Relaxed structures: P4/mmm FePt(100) on Im-3m W(110)

2 cells of FePt(100) on 3 of W(110), with [010] along [1-1-1]; the film is strained by +4.3% and +0.3% in the plane and −2.5% along its normal. The learned potential PET-MAD placed the film on the substrate, for up to three pairs of terminations. DFT then relaxed up to 6 Å on each side of the interface, with the rest of the substrate held and the rest of the film rigid, and the same atoms of each slab alone.

The interface (10 Fe, 10 Pt and 18 W atoms), relaxed in r2SCAN+rVV10:
38
Lattice="2.7356 0 0 0 7.7376 0 0 0 38.4" pbc="T T F"
W 0.913 1.292 6.691
W 0.001 3.872 6.691
W 1.825 6.451 6.691
W 0.001 0.001 8.842
W 1.825 2.58 8.842
W 0.913 5.16 8.842
W 0.912 1.29 11.07
W 0 3.869 11.07
W 1.824 6.448 11.07
W 1.83 2.589 13.307
W 0.921 5.149 13.31
W 0.011 7.734 13.297
W 0.934 1.305 15.498
W 1.85 6.426 15.522
W 0.006 3.875 15.602
W 0.096 0.015 17.623
W 1.752 2.534 17.815
W 0.941 5.199 17.871
Fe 2.427 3.832 19.791
Fe 1.915 7.579 19.82
Pt 0.857 1.86 20.809
Pt 0.861 5.674 20.926
Fe 2.181 3.743 22.338
Fe 2.278 7.633 22.334
Pt 0.867 1.815 23.568
Pt 0.864 5.687 23.607
Fe 2.235 3.753 24.933
Fe 2.235 7.621 24.933
Pt 0.867 1.818 26.262
Pt 0.867 5.687 26.262
Fe 2.235 3.753 27.591
Fe 2.235 7.621 27.591
Pt 0.867 1.818 28.92
Pt 0.867 5.687 28.92
Fe 2.235 3.753 30.249
Fe 2.235 7.621 30.249
Pt 0.867 1.818 31.578
Pt 0.867 5.687 31.578

The strained slab of P4/mmm FePt(100) alone (10 Fe and 10 Pt atoms), relaxed in r2SCAN+rVV10:
20
Lattice="2.7356 0 0 0 7.7376 0 0 0 25.6" pbc="T T F"
Fe 2.268 3.75 7.054
Fe 2.268 7.618 7.054
Pt 0.901 1.815 8.017
Pt 0.901 5.684 8.017
Fe 2.269 3.749 9.466
Fe 2.269 7.618 9.466
Pt 0.901 1.815 10.773
Pt 0.901 5.684 10.773
Fe 2.269 3.749 12.136
Fe 2.269 7.618 12.136
Pt 0.901 1.815 13.464
Pt 0.901 5.684 13.464
Fe 2.269 3.749 14.794
Fe 2.269 7.618 14.794
Pt 0.901 1.815 16.122
Pt 0.901 5.684 16.122
Fe 2.269 3.749 17.451
Fe 2.269 7.618 17.451
Pt 0.901 1.815 18.78
Pt 0.901 5.684 18.78

The interface (10 Fe, 10 Pt and 18 W atoms), relaxed in r2SCAN+rVV10:
38
Lattice="2.7356 0 0 0 7.7376 0 0 0 38.4" pbc="T T F"
W 0.913 1.292 6.6
W 0.001 3.872 6.6
W 1.825 6.451 6.6
W 0.001 0.001 8.751
W 1.825 2.58 8.751
W 0.913 5.16 8.751
W 0.912 1.29 10.979
W 0 3.869 10.979
W 1.824 6.448 10.979
W 0.001 0.006 13.212
W 1.818 2.572 13.212
W 0.91 5.159 13.197
W 2.717 3.866 15.417
W 1.833 6.448 15.42
W 0.905 1.288 15.481
W 0.91 5.155 17.581
W 1.817 2.624 17.671
W 2.717 7.686 17.678
Pt 2.29 5.207 19.827
Pt 2.34 1.326 19.855
Fe 0.933 3.274 21.143
Fe 0.957 7.124 21.158
Pt 2.308 1.334 22.523
Pt 2.307 5.193 22.509
Fe 0.938 3.265 23.88
Fe 0.939 7.132 23.875
Pt 2.306 1.329 25.202
Pt 2.306 5.198 25.202
Fe 0.938 3.264 26.531
Fe 0.938 7.133 26.531
Pt 2.306 1.329 27.86
Pt 2.306 5.198 27.86
Fe 0.938 3.264 29.189
Fe 0.938 7.133 29.189
Pt 2.306 1.329 30.518
Pt 2.306 5.198 30.518
Fe 0.938 3.264 31.847
Fe 0.938 7.133 31.847

The strained slab of P4/mmm FePt(100) alone (10 Fe and 10 Pt atoms), relaxed in r2SCAN+rVV10:
20
Lattice="2.7356 0 0 0 7.7376 0 0 0 25.6" pbc="T T F"
Pt 2.303 1.329 6.854
Pt 2.303 5.198 6.854
Fe 0.935 3.263 8.087
Fe 0.935 7.132 8.087
Pt 2.303 1.329 9.482
Pt 2.303 5.197 9.482
Fe 0.935 3.263 10.834
Fe 0.935 7.132 10.834
Pt 2.302 1.329 12.136
Pt 2.302 5.198 12.136
Fe 0.934 3.263 13.464
Fe 0.934 7.132 13.464
Pt 2.302 1.329 14.794
Pt 2.302 5.198 14.794
Fe 0.934 3.263 16.122
Fe 0.934 7.132 16.122
Pt 2.302 1.329 17.451
Pt 2.302 5.198 17.451
Fe 0.934 3.263 18.78
Fe 0.934 7.132 18.78
